Relaxed crystal structures

Sb2O5 (P42/mnm), relaxed in HSE06:
{"group": "P4_2/mnm", "cell": {"a": 11.118, "c": 3.056}, "sites": [["Sb", "8i", 0.2095, 0.4361, 0], ["O", "4f", 0.2778, 0.2778, 0], ["O", "8i", 0.003, 0.7966, 0], ["O", "8i", 0.1124, 0.5944, 0]]}

Sb2O5 (C2/m), relaxed in HSE06:
{"group": "C2/m", "cell": {"a": 8.991, "b": 6.652, "c": 11.319, "beta": 95.78}, "sites": [["Sb", "4i", 0.8142, 0, 0.1918], ["Sb", "4i", 0.6039, 0, 0.4105], ["Sb", "4i", 0.3901, 0, 0.103], ["Sb", "4i", 0.1911, 0, 0.3082], ["O", "4i", 0.1844, 0, 0.1385], ["O", "4i", 0.9799, 0, 0.3116], ["O", "4i", 0.7795, 0, 0.5247], ["O", "4i", 0.3862, 0, 0.9222], ["O", "4i", 0.5784, 0, 0.7166], ["O", "8j", 0.8877, 0.2096, 0.0986], ["O", "8j", 0.7005, 0.1872, 0.3008], ["O", "4h", 0.5, 0.1945, 0.5]]}

Sb2O5 (C2/c), relaxed in HSE06:
{"group": "C2/c", "cell": {"a": 9.759, "b": 5.188, "c": 7.4, "beta": 111.7}, "sites": [["Sb", "8f", 0.192, 0.0185, 0.3802], ["O", "4e", 0, 0.8768, 0.25], ["O", "8f", 0.1192, 0.3225, 0.469], ["O", "8f", 0.2104, 0.8208, 0.6374]]}

Sb2O5 (C2221), relaxed in HSE06:
{"group": "C222_1", "cell": {"a": 5.096, "b": 14.73, "c": 4.792}, "sites": [["Sb", "4b", 0, 0.5862, 0.25], ["Sb", "4b", 0, 0.2119, 0.25], ["O", "4a", 0.6488, 0, 0], ["O", "8c", 0.8096, 0.118, 0.4516], ["O", "8c", 0.3291, 0.1993, 0.4938]]}

Sb2O5 (Pnn2), relaxed in HSE06:
{"group": "Pnn2", "cell": {"a": 4.891, "b": 4.571, "c": 15.097}, "sites": [["Sb", "2b", 0, 0.5, 0.585], ["Sb", "2a", 0, 0, 0.211], ["Sb", "2a", 0, 0, 0.8105], ["Sb", "2a", 0, 0, 0.4166], ["O", "4c", 0.329, 0.2633, 0.0052], ["O", "4c", 0.8098, 0.2162, 0.1207], ["O", "4c", 0.3264, 0.2597, 0.2109], ["O", "4c", 0.8309, 0.2265, 0.3102], ["O", "4c", 0.3129, 0.2645, 0.3985]]}

Sb2O5 (P21/c), relaxed in HSE06:
{"group": "P2_1/c", "cell": {"a": 7.784, "b": 4.788, "c": 10.183, "beta": 114.38}, "sites": [["Sb", "4e", 0.8189, 0.0096, 0.197], ["Sb", "4e", 0.6043, 0.0212, 0.3985], ["O", "4e", 0.0085, 0.7812, 0.1811], ["O", "4e", 0.7951, 0.8325, 0.3597], ["O", "4e", 0.6178, 0.809, 0.5749], ["O", "4e", 0.4206, 0.7793, 0.7826], ["O", "4e", 0.2403, 0.8141, 0.9837]]}

Sb2O5 (Pccn), relaxed in HSE06:
{"group": "Pccn", "cell": {"a": 14.244, "b": 4.756, "c": 10.178}, "sites": [["Sb", "8e", 0.1594, -0.0013, 0.0959], ["Sb", "8e", 0.0523, 0.0236, 0.3649], ["O", "4c", 0.25, 0.25, 0.1667], ["O", "4d", 0.25, 0.75, 0.0206], ["O", "8e", 0.1441, 0.8208, 0.2657], ["O", "8e", 0.0565, 0.8029, 0.5358], ["O", "8e", 0.9581, 0.7734, 0.8071], ["O", "8e", 0.867, 0.8091, 0.064]]}

Sb2O5 (P21), relaxed in HSE06:
{"group": "P2_1", "cell": {"a": 7.794, "b": 4.771, "c": 15.291, "beta": 112.32}, "sites": [["Sb", "2a", 0.678, -0.0198, 0.5351], ["Sb", "2a", 0.9024, -0.0328, 0.4027], ["Sb", "2a", 0.1159, 0.014, 0.2679], ["Sb", "2a", 0.3495, 0, 0.1403], ["Sb", "2a", 0.0706, 0.0002, 0.9284], ["Sb", "2a", 0.2961, 0.0011, 0.7953], ["O", "2a", 0.4939, 0.2187, 0.5477], ["O", "2a", 0.5226, 0.26, 0.2201], ["O", "2a", 0.4774, 0.2525, 0.8785], ["O", "2a", 0.7476, 0.3001, 0.1063], ["O", "2a", 0.695, 0.3157, 0.7585], ["O", "2a", 0.7144, 0.1628, 0.4304], ["O", "2a", 0.2771, 0.291, 0.3492], ["O", "2a", 0.2691, 0.2037, 0.024], ["O", "2a", 0.2556, 0.1897, 0.6796], ["O", "2a", 0.9032, 0.1926, 0.2906], ["O", "2a", 0.8908, 0.256, 0.9539], ["O", "2a", 0.8809, 0.2882, 0.6188], ["O", "2a", 0.1168, 0.2381, 0.1558], ["O", "2a", 0.0693, 0.2288, 0.8147], ["O", "2a", 0.0857, 0.2592, 0.481]]}
